Relaxed surfaces of Zn5S5CuCl (Pmc21)

Miller indices refer to the conventional cell with roughly a = 3.8 Å, b = 19.9 Å, c = 6.2 Å. A slab's termination, or an adsorbate's site, needn't be the most stable one. Unless it was free, the lattice is the bulk crystal's, which may come from another functional.

A (110) slab (6 Cl, 6 Cu, 30 S and 30 Zn atoms), relaxed in r2SCAN+rVV10:
72
Lattice="6.2223 0 0 0 19.9473 0 0 0 24.6019" pbc="T T F"
S 0.724 12.726 6.702
S 0.774 2.741 6.957
S 3.888 5.052 7.368
Zn 2.718 13.246 7.457
S 3.94 15.077 7.518
Zn 2.888 3.065 7.585
Zn 6.006 4.533 7.851
Zn 6.039 14.375 7.948
S 0.767 19.095 8.176
Cl 0.662 9.341 8.32
Zn 0.104 1.295 8.63
Cu 0.45 11.867 8.688
S 3.951 1.393 8.759
Cl 3.835 11.512 8.813
Zn 2.858 19.35 8.838
Cu 2.776 9.477 9.005
Zn 3.182 5.746 9.449
S 0.823 5.709 9.537
S 0.814 15.61 9.633
Zn 3.151 15.662 9.598
Zn 6.109 7.79 9.837
S 3.867 7.877 9.945
Zn 0.061 17.817 9.932
S 3.942 17.797 10.088
S 0.831 2.104 10.754
S 0.74 12.052 10.842
Zn 3.169 2.134 10.869
Zn 2.979 12.252 10.974
Zn 0.042 4.246 11.207
S 3.936 4.296 11.174
S 3.953 14.276 11.329
Zn 0.082 14.201 11.355
Cu 3.19 8.281 11.988
Cl 0.744 8.509 12.044
S 0.828 18.488 12.061
Zn 3.161 18.506 12.176
Zn 0.05 0.708 12.426
S 3.94 0.725 12.541
Cl 3.855 10.704 12.558
Cu 0.079 10.933 12.614
Zn 3.194 5.012 13.247
S 0.842 4.938 13.273
S 0.825 14.917 13.428
Zn 3.153 14.967 13.395
Zn 6.09 6.962 13.628
Zn 0.057 17.079 13.733
S 3.851 7.161 13.759
S 3.942 17.11 13.847
S 0.831 1.417 14.514
Zn 3.172 1.396 14.67
S 0.756 11.337 14.657
Zn 2.998 11.424 14.765
Zn 0.04 3.552 15.004
S 3.925 3.604 14.969
S 3.934 13.505 15.065
Zn 0.071 13.468 15.153
Cu 5.887 9.737 15.597
Cl 0.724 7.701 15.789
S 0.84 17.82 15.843
Zn 5.969 19.81 15.764
Cu 3.562 7.347 15.914
Zn 3.215 17.919 15.972
Cl 3.774 9.872 16.282
S 3.878 0.119 16.426
Zn 2.928 4.838 16.654
Zn 2.895 14.68 16.751
Zn 5.999 16.149 17.017
S 0.829 4.137 17.084
Zn 5.829 5.967 17.145
S 0.777 14.161 17.234
S 3.885 16.472 17.645
S 3.835 6.487 17.9

A (133) slab (12 Cl, 12 Cu, 60 S and 60 Zn atoms), relaxed in r2SCAN+rVV10 with the first 53 atoms held:
144
Lattice="13.0549 0 0 -2.9657 20.3268 0 0 0 24.6987" pbc="T T F"
Zn 0.112 12.68 10.47
Zn 8.218 2.348 10.604
Zn 9.91 5.782 10.638
Zn 1.876 15.904 10.582
Zn 3.569 19.28 10.599
S 6.907 0.876 11.849
S 8.582 4.276 11.842
S 10.227 7.738 11.791
Cl -1.153 11.081 11.767
S 2.26 17.81 11.849
Zn 1.595 7.487 11.859
S 0.581 14.426 11.854
Zn -0.004 4.181 12.04
Cl 3.693 8.673 12.041
S 5.381 12.01 12.038
Zn 11.38 0.795 12.06
S 0.379 1.895 12.135
S 2.064 5.277 12.138
Cu 3.344 11.256 12.093
Zn 5.064 14.281 12.066
S 7.099 15.435 12.12
Zn 6.735 17.725 12.061
S 8.787 18.829 12.133
Cu 8.19 8.354 12.229
Zn 9.804 12.189 12.226
Zn -1.487 15.414 12.338
Zn 4.855 1.857 12.36
Zn 6.547 5.291 12.394
Zn 0.206 18.789 12.355
S 6.863 7.248 13.547
Cl 8.539 10.59 13.523
S 3.544 0.385 13.605
S 5.219 3.785 13.598
Zn 11.287 6.997 13.615
S 10.272 13.935 13.61
S -1.103 17.32 13.605
Zn 8.017 0.304 13.816
Zn 9.688 3.69 13.796
Cl 0.33 8.182 13.797
Cu -0.019 10.766 13.85
S 2.018 11.519 13.794
Zn 1.701 13.79 13.822
Zn 3.372 17.235 13.817
S 10.071 1.404 13.891
S 11.755 4.786 13.894
S 3.736 14.944 13.876
S 5.424 18.339 13.889
Cu 4.827 7.863 13.985
Zn 6.441 11.698 13.982
Zn 1.491 1.366 14.117
Zn 3.184 4.8 14.15
Zn 8.205 14.923 14.094
Zn 9.897 18.299 14.111
Zn 3.181 6.912 7.995
S 0.686 1.764 8.141
S 4.221 8.801 8.061
Cl 5.567 11.929 8.128
Zn 8.359 16.928 8.123
S 2.222 4.999 8.186
S 7.287 15.085 8.203
S 9.173 18.9 8.218
S -0.628 13.009 8.359
S 7.205 2.837 8.549
S 0.93 16.428 8.522
S 2.598 19.775 8.542
S 8.865 6.238 8.569
Cl 10.361 9.758 8.569
Zn -0.867 15.165 8.968
Zn 0.757 18.599 9.048
Zn 5.385 1.625 9.056
Zn 7.078 4.992 9.111
Cu 2.309 9.024 9.088
Cu 10.513 12.436 9.095
Zn 12.034 2.561 9.166
Zn 0.492 5.972 9.26
Zn 5.609 16.07 9.312
Zn 7.335 19.598 9.305
Zn 8.877 8.296 9.359
Zn 4.153 12.592 9.686
S 0.519 8.145 9.95
Cl 2.183 11.374 9.97
S 5.639 18.239 10.028
Zn 1.58 1.343 10.136
S 10.269 1.374 10.07
S 11.894 4.686 10.069
Zn 5.006 8.038 10.071
S 3.901 14.815 10.072
Cu 6.594 11.823 10.193
Zn 3.323 4.609 10.254
S 8.726 12.461 10.273
Zn 8.424 14.708 10.314
S 10.45 15.938 10.29
Zn 10.167 18.266 10.309
S 3.714 2.361 10.401
S 5.354 5.805 10.375
Cu 11.529 8.894 10.414
Cl 6.996 9.271 10.356
S -0.886 19.372 10.403
Cl 5.126 10.074 15.075
S 1.787 3.358 15.321
S 3.464 6.76 15.297
Cl 9.784 7.852 15.344
S 6.95 13.452 15.315
S 8.59 16.838 15.319
S -2.793 20.228 15.303
Zn 7.806 6.347 15.4
S 6.645 0.982 15.601
Zn 6.411 3.374 15.623
S -1.336 10.841 15.646
Zn -0.1 16.538 15.643
S 1.958 17.843 15.595
S 8.501 4.261 15.709
S 0.488 14.367 15.68
Zn 1.593 20.176 15.674
Zn -1.482 13.248 15.774
Zn 2.87 11.612 15.905
Zn 11.295 1.09 16.035
Zn 4.829 14.306 15.999
Zn 6.571 17.841 15.973
Zn -0.37 4.327 16.178
Cu 1.586 6.968 16.32
Zn -0.039 9.191 16.538
Cu 9.784 10.428 16.515
Cu 11.419 7.23 16.563
Cu 6.672 10.11 16.577
Zn 8.346 0.412 16.811
Zn 3.272 2.595 16.847
Zn 4.84 5.857 16.805
Zn 3.501 16.936 16.81
Zn 10.087 16.059 16.878
Zn -1.335 19.49 16.878
Zn 8.384 12.631 16.976
Cl 6.641 7.197 17.248
Cl 2.046 9.686 17.152
S 11.583 2.826 17.341
S 3.755 12.941 17.347
S 5.456 16.263 17.267
S 7.157 19.687 17.267
S 3.379 0.441 17.524
S 5.088 3.775 17.5
S -0.029 6.36 17.534
S 10.169 13.921 17.477
S -1.23 17.34 17.492
S 8.196 10.622 17.939

A (011) slab (4 Cl, 4 Cu, 20 S and 20 Zn atoms), relaxed in r2SCAN+rVV10 with the first 20 atoms held:
48
Lattice="3.8255 0 0 0 20.5421 0 0 0 25.7834" pbc="T T F"
Cl 0 7.526 10.715
Zn 0 14.52 11.022
S 0 16.837 11.129
Zn 0 3.191 11.358
S 1.913 4.467 11.802
Zn 1.913 11.479 11.807
S 1.913 13.734 12.121
Zn 1.913 0.094 12.365
S 0 1.36 12.783
Cl 0 10.608 13
Cu 0 8.002 13.059
Zn 0 17.521 13.359
S 1.913 18.788 13.773
Zn 1.913 5.257 14.016
S 1.913 7.55 13.985
Zn 1.913 14.367 14.385
S 0 15.665 14.752
Zn 0 2.09 14.999
S 0 4.409 15.065
Cu 0 11.573 15.188
Cl 0 8.983 6.807
Cu 0 6.93 7.599
S 1.913 17.065 7.722
S 1.913 5.889 8.009
Zn 0 15.929 7.958
Zn 1.913 3.768 8.557
S 0 13.776 8.724
Cu 0 9.842 8.842
Zn 1.913 12.521 8.904
S 0 2.584 8.984
Zn 0 0.447 9.656
S 1.913 10.498 9.759
Zn 1.913 17.538 10.004
S 1.913 19.912 10.079
Zn 1.913 6.212 10.298
S 1.913 12.469 15.658
S 1.913 1.25 15.955
Zn 1.913 19.446 16.141
Zn 1.913 8.003 16.233
Cl 0 9.485 16.482
Zn 0 16.565 17.137
Zn 1.913 13.914 17.241
S 0 18.803 17.161
Zn 0 5.237 17.46
S 1.913 6.454 17.813
Zn 1.913 2.519 17.897
S 1.913 15.746 18.28
S 0 3.281 18.743

A (100) slab (6 Cl, 6 Cu, 30 S and 30 Zn atoms), relaxed in r2SCAN+rVV10 with the first 24 atoms held:
72
Lattice="6.2223 0 0 0 19.577 0 0 0 23.7038" pbc="T T F"
S 0.796 2.163 10.896
Zn 3.129 2.187 10.896
Zn 6.214 4.339 10.896
S 3.895 4.377 10.896
Cu 3.071 8.409 10.896
Cl 0.693 8.666 10.896
Cl 3.804 10.911 10.896
Cu 6.182 11.168 10.896
S 0.783 15.2 10.896
Zn 3.103 15.238 10.896
Zn 0.018 17.39 10.896
S 3.907 17.414 10.896
Zn 0.014 1.083 12.808
S 3.907 1.105 12.808
S 0.801 5.421 12.808
Zn 3.151 5.504 12.808
Zn 6.042 7.475 12.808
S 3.816 7.698 12.808
S 0.705 11.879 12.808
Zn 2.93 12.102 12.808
Zn 0.04 14.073 12.808
S 3.913 14.156 12.808
S 0.796 18.472 12.808
Zn 3.126 18.494 12.808
S 0.751 2.068 6.974
S 3.854 4.433 6.958
Cl 0.6 8.659 7.029
Cl 3.711 10.918 7.029
S 0.743 15.144 6.958
S 3.862 17.509 6.974
Zn 2.876 2.502 7.514
Zn 5.971 3.995 7.508
Zn 2.86 15.582 7.508
Zn 5.988 17.075 7.514
Cu 2.73 8.962 7.692
Cu 5.841 10.615 7.692
Zn 0.035 1.102 8.939
Zn 3.162 5.44 8.919
Zn 6.055 7.498 8.926
Zn 2.944 12.079 8.926
Zn 0.05 14.137 8.919
Zn 3.146 18.475 8.939
S 3.911 1.098 8.996
S 0.796 5.424 8.977
S 3.816 7.634 8.98
S 0.705 11.943 8.98
S 3.908 14.153 8.977
S 0.8 18.479 8.996
S 0.8 2.188 14.704
S 3.896 4.425 14.74
Cl 0.703 8.661 14.682
Cl 3.814 10.916 14.682
S 0.785 15.152 14.74
S 3.911 17.389 14.704
Zn 3.153 2.203 14.772
Zn 0.016 4.386 14.781
Zn 3.127 15.191 14.781
Zn 0.042 17.374 14.772
Cu 3.498 8.252 14.889
Cu 0.387 11.325 14.889
Zn 5.999 0.75 16.169
Zn 2.895 5.979 16.151
Zn 6.006 13.598 16.151
Zn 2.888 18.827 16.169
Zn 5.837 7.272 16.331
Zn 2.726 12.305 16.331
S 3.874 1.186 16.71
S 0.781 5.42 16.687
S 3.892 14.157 16.687
S 0.763 18.391 16.71
S 3.817 7.862 17.002
S 0.706 11.715 17.002

A (120) slab (6 Cl, 6 Cu, 30 S and 30 Zn atoms), relaxed in r2SCAN+rVV10 with the first 28 atoms held:
72
Lattice="6.2223 0 0 0 21.019 0 0 0 25.0628" pbc="T T F"
S 0.796 3.407 10.633
Zn 3.129 3.43 10.642
Zn 6.042 9.051 10.785
S 3.816 9.259 10.867
S 0.796 20.686 11.225
Zn 3.126 20.706 11.233
Zn 6.214 5.434 11.425
S 3.895 5.47 11.439
S 0.783 16.942 11.816
Zn 3.103 16.978 11.829
Zn 0.014 1.705 12.022
S 3.907 1.725 12.03
S 0.705 13.152 12.388
Zn 2.93 13.36 12.469
Zn 0.018 18.982 12.613
S 3.907 19.005 12.622
Cu 3.071 9.225 12.907
Cl 0.693 9.464 13
Zn 0.04 15.197 13.187
S 3.913 15.274 13.217
S 0.801 5.745 13.601
Zn 3.151 5.822 13.631
Cl 3.804 11.555 13.818
Cu 6.182 11.794 13.911
S 0.796 2.014 14.196
Zn 3.129 2.037 14.205
Zn 6.042 7.659 14.348
S 3.816 7.867 14.43
S 0.728 4.724 6.977
S 0.698 0.992 7.541
Zn 2.84 4.961 7.642
S 3.846 6.946 7.828
S 0.687 18.306 8.146
Zn 2.797 1.13 8.177
Zn 5.959 6.325 8.173
Zn 0.073 3.016 8.398
S 3.912 3.088 8.458
S 0.616 14.592 8.462
Zn 2.787 18.408 8.778
Zn 0.073 20.344 8.993
S 3.913 20.364 9.053
Zn 2.629 14.78 9.281
Cl 0.573 10.856 9.5
Zn 0.07 16.574 9.535
S 3.897 16.613 9.652
Zn 3.162 7.23 10.018
S 0.798 7.132 10.05
Cu 2.683 10.939 10.129
Cl 3.825 12.963 10.239
Cu 0.398 13.428 10.263
S 0.8 19.304 14.801
Zn 3.183 19.354 14.866
Zn 0.01 4.047 15.032
S 3.891 4.103 15.021
Zn 5.916 0.249 15.095
S 0.786 15.555 15.383
Zn 3.155 15.611 15.46
S 3.804 0.396 15.687
Zn 5.901 17.516 15.662
S 0.719 11.729 15.999
Zn 2.968 11.975 16.146
Zn 5.909 13.704 16.174
S 3.799 17.653 16.289
Cu 3.515 7.649 16.582
Cl 0.679 8.016 16.579
Cu 5.784 10.034 16.668
Zn 2.883 5.024 16.894
S 3.821 13.919 16.878
S 0.785 4.26 17.192
Cl 3.676 10.096 17.336
Zn 5.785 6.05 17.577
S 3.786 6.454 18.387

A (133) slab (12 Cl, 12 Cu, 60 S and 60 Zn atoms), relaxed in r2SCAN+rVV10 with the first 53 atoms held:
144
Lattice="13.0549 0 0 -2.9657 20.3268 0 0 0 24.7319" pbc="T T F"
Zn 6.839 13.661 10.47
Zn 1.889 3.329 10.604
Zn 3.581 6.763 10.638
Zn 8.602 16.886 10.582
Zn -2.76 20.261 10.599
S 0.578 1.857 11.849
S 2.254 5.257 11.842
S 3.898 8.72 11.791
Cl 5.573 12.062 11.767
S 8.986 18.792 11.849
Zn 8.321 8.469 11.859
S 7.307 15.407 11.854
Zn 6.722 5.162 12.04
Cl 10.419 9.654 12.041
S -0.948 12.991 12.038
Zn 5.051 1.776 12.06
S 7.106 2.876 12.135
S 8.79 6.258 12.138
Cu 10.07 12.238 12.093
Zn -1.265 15.262 12.066
S 0.771 16.416 12.12
Zn 0.406 18.707 12.061
S 2.458 19.811 12.133
Cu 1.861 9.335 12.229
Zn 3.476 13.17 12.226
Zn 5.239 16.395 12.338
Zn 11.581 2.838 12.36
Zn 0.218 6.272 12.394
Zn 6.932 19.771 12.355
S 0.535 8.229 13.547
Cl 2.21 11.571 13.523
S 10.27 1.367 13.605
S 11.945 4.767 13.598
Zn 4.958 7.978 13.615
S 3.944 14.916 13.61
S 5.623 18.301 13.605
Zn 1.688 1.285 13.816
Zn 3.359 4.672 13.796
Cl 7.056 9.164 13.797
Cu 6.707 11.747 13.85
S 8.744 12.5 13.794
Zn 8.427 14.771 13.822
Zn 10.098 18.216 13.817
S 3.743 2.385 13.891
S 5.427 5.767 13.894
S 10.463 15.926 13.876
S -0.905 19.32 13.889
Cu 11.553 8.844 13.985
Zn 0.112 12.68 13.982
Zn 8.218 2.348 14.117
Zn 9.91 5.782 14.15
Zn 1.876 15.904 14.094
Zn 3.569 19.28 14.111
S 10.845 9.755 7.886
Zn 8.379 4.382 8.104
Cl -0.704 12.999 8.096
Zn 2.062 17.854 8.138
S 7.304 2.539 8.22
S 9.167 6.358 8.195
S 0.96 16.038 8.195
S 2.839 19.844 8.224
S 6.061 13.979 8.361
S 12.291 0.435 8.528
S 0.893 3.829 8.546
Cl 4.003 10.708 8.486
S 7.653 17.379 8.507
S 2.575 7.177 8.555
Cu 9.005 9.591 8.88
Zn 5.846 16.126 8.964
Zn 7.526 19.535 9.032
Zn 12.161 2.597 9.08
Zn 0.729 6.003 9.071
Cu 4.15 13.429 9.113
Zn 7.303 7.119 9.241
Zn 2.43 9.29 9.186
Zn 3.951 0.179 9.302
Zn 5.622 3.568 9.296
Zn -0.73 17.006 9.305
Zn 10.811 13.539 9.563
Zn 11.544 8.986 9.766
S 5.649 5.71 10.014
S 7.215 9.208 10.008
Cl 8.878 12.414 10.035
S -0.708 19.189 10.011
S 3.923 2.304 10.055
S 10.618 15.77 10.069
Cu 0.212 12.746 10.172
Zn 8.421 2.215 10.332
S 10.429 3.411 10.337
Zn 10.146 5.738 10.287
Cu 5.1 9.847 10.318
Cl 0.679 10.188 10.328
S 2.366 13.4 10.29
Zn 2.063 15.642 10.324
S 4.102 16.894 10.284
Zn 3.815 19.2 10.339
S -0.904 6.844 10.407
S 5.842 20.29 10.368
Cl -1.183 11.028 15.102
S 6.896 0.894 15.289
S 8.558 4.298 15.321
S 10.173 7.746 15.307
S 0.617 14.436 15.314
S 2.226 17.838 15.285
Zn 1.494 7.594 15.471
Cl 3.593 8.817 15.489
S 5.152 12.061 15.473
Zn -0.086 4.017 15.628
S 1.985 5.323 15.607
S 8.696 18.873 15.581
Zn 11.474 0.923 15.664
S 0.48 1.851 15.687
Zn 5.137 14.441 15.702
S 7.211 15.352 15.684
Zn 6.684 17.547 15.672
Zn 9.837 12.612 15.776
Zn -1.509 15.353 16.027
Zn 4.775 1.677 16.054
Zn 6.56 5.293 16.142
Zn 0.242 18.949 16.073
Zn 6.98 11.351 16.343
Cu 8.324 7.783 16.399
Cu 5.214 7.965 16.599
Cu 0.323 11.211 16.635
Cu 3.394 11.432 16.568
Zn 8.383 0.133 16.838
Zn 3.547 4.468 16.847
Zn 11.54 6.802 16.78
Zn 10.317 18.147 16.816
Zn 10.033 3.526 16.89
Zn 3.698 17.13 16.869
Zn 2.032 13.687 17.013
Cl 8.767 10.625 17.205
S 3.537 0.4 17.311
S 5.426 3.61 17.288
Cl 0.309 8.143 17.342
S 10.597 13.837 17.342
S -0.879 17.246 17.267
S 10.131 1.385 17.492
S 11.824 4.747 17.517
S 3.808 14.991 17.497
S 5.493 18.327 17.485
S 6.767 7.028 17.63
S 1.842 11.678 18.015

A (133) slab (12 Cl, 12 Cu, 60 S and 60 Zn atoms), relaxed in r2SCAN+rVV10 with the first 48 atoms held:
144
Lattice="13.0549 0 0 -2.9657 20.3268 0 0 0 23.5468" pbc="T T F"
S 3.898 8.72 10.606
Cl 5.573 12.062 10.582
S 0.578 1.857 10.664
S 2.254 5.257 10.657
Zn 8.321 8.469 10.674
S 7.307 15.407 10.669
S 8.986 18.792 10.664
Zn 5.051 1.776 10.875
S 7.106 2.876 10.95
Zn 6.722 5.162 10.854
Cl 10.419 9.654 10.856
Cu 10.07 12.238 10.908
S -0.948 12.991 10.853
Zn -1.265 15.262 10.881
S 0.771 16.416 10.935
Zn 0.406 18.707 10.876
S 2.458 19.811 10.948
S 8.79 6.258 10.953
Cu 1.861 9.335 11.044
Zn 3.476 13.17 11.041
Zn 11.581 2.838 11.175
Zn 0.218 6.272 11.208
Zn 5.239 16.395 11.153
Zn 6.932 19.771 11.17
Cl 2.21 11.571 12.338
S 10.27 1.367 12.42
S 11.945 4.767 12.413
Zn 4.958 7.978 12.43
S 0.535 8.229 12.362
S 3.944 14.916 12.425
S 5.623 18.301 12.42
Zn 1.688 1.285 12.631
Zn 3.359 4.672 12.611
Cl 7.056 9.164 12.612
S 8.744 12.5 12.609
Zn 8.427 14.771 12.637
Zn 10.098 18.216 12.632
S 3.743 2.385 12.706
S 5.427 5.767 12.709
Cu 6.707 11.747 12.664
S 10.463 15.926 12.691
S -0.905 19.32 12.704
Cu 11.553 8.844 12.8
Zn 0.112 12.68 12.797
Zn 8.218 2.348 12.931
Zn 1.876 15.904 12.909
Zn 3.569 19.28 12.926
Zn 9.91 5.782 12.965
S 10.876 9.649 6.802
S 7.422 2.862 6.995
Cl -0.828 12.899 6.981
S 1.144 16.539 6.991
S 2.768 19.807 7.006
S 8.96 6.393 7.077
S 6.03 14.051 7.127
S 12.19 0.472 7.326
S 0.814 3.837 7.326
S 2.478 7.201 7.335
S 7.586 17.443 7.304
Cu 9.143 8.648 7.45
Cl 3.983 10.72 7.407
Zn 5.749 16.207 7.745
Zn 12.038 2.642 7.85
Zn 7.391 19.605 7.847
Zn 0.643 6.001 7.858
Zn 2.363 9.313 7.935
Cu 4.126 13.555 7.936
Zn 3.946 0.116 8.049
Zn 5.612 3.443 8.017
Zn -0.655 17.105 8.035
Zn 7.072 6.87 8.118
Zn 10.675 13.731 8.271
Zn 11.646 8.971 8.725
S 7.274 9.065 8.758
Cl 8.883 12.43 8.842
S 3.873 2.275 8.913
Zn 8.354 2.303 8.948
S 5.455 5.582 8.94
Zn 2.054 15.846 8.919
S 10.638 15.887 8.908
Zn 3.723 19.227 8.946
S -0.766 19.253 8.922
Zn 10.017 5.693 8.972
Cu 0.248 12.885 8.984
Cu 5.209 9.806 9.15
S 2.358 13.552 9.131
S 10.421 3.418 9.245
Cl 0.665 10.213 9.183
Zn 6.817 13.693 9.199
S 4.145 16.946 9.201
S 8.747 0.023 9.257
Zn 1.835 3.351 9.336
S -0.963 6.784 9.256
Zn 8.526 16.905 9.325
Zn -2.825 20.284 9.329
Zn 3.494 6.78 9.385
Cl -1.193 11.033 14
S 10.088 7.758 14.117
S 6.906 0.891 14.169
S 8.667 4.242 14.161
S 0.623 14.418 14.188
S 2.279 17.816 14.171
Zn 1.488 7.572 14.253
Cl 3.572 8.819 14.338
S 0.311 1.994 14.431
Zn -0.028 4.345 14.447
S 5.273 11.95 14.37
Zn 5.05 14.28 14.43
Zn 6.603 17.665 14.445
S 8.696 18.879 14.421
Zn 11.258 0.868 14.461
S 2.134 5.383 14.514
S 7.129 15.446 14.458
Zn 9.721 12.21 14.645
Zn 4.859 1.908 14.743
Zn -1.492 15.327 14.715
Zn 0.233 18.76 14.731
Zn 6.671 5.177 14.784
Cu 8.007 8.269 14.911
Cu 5.099 7.786 15.442
Cu 3.417 11.483 15.369
Cu 0.376 11.14 15.478
Zn 1.937 1.252 15.623
Zn 11.488 6.903 15.588
Zn 10.274 18.024 15.597
Zn 8.368 0.167 15.743
Zn 4.097 5.449 15.694
Zn 3.757 17.079 15.744
Zn 10.102 3.553 15.776
Cl 8.571 10.452 15.76
Zn 2.077 13.666 15.86
Zn 6.8 12.253 16.047
S 10.435 13.858 16.047
S 3.752 0.291 16.104
S 5.382 3.697 16.073
Cl 0.294 8.182 16.138
S -0.898 17.21 16.096
S 6.833 6.964 16.223
Zn 8.168 14.119 16.169
S 3.875 14.95 16.339
S 10.156 1.399 16.397
S 11.856 4.843 16.371
S 5.514 18.351 16.364
S 1.88 11.658 16.855
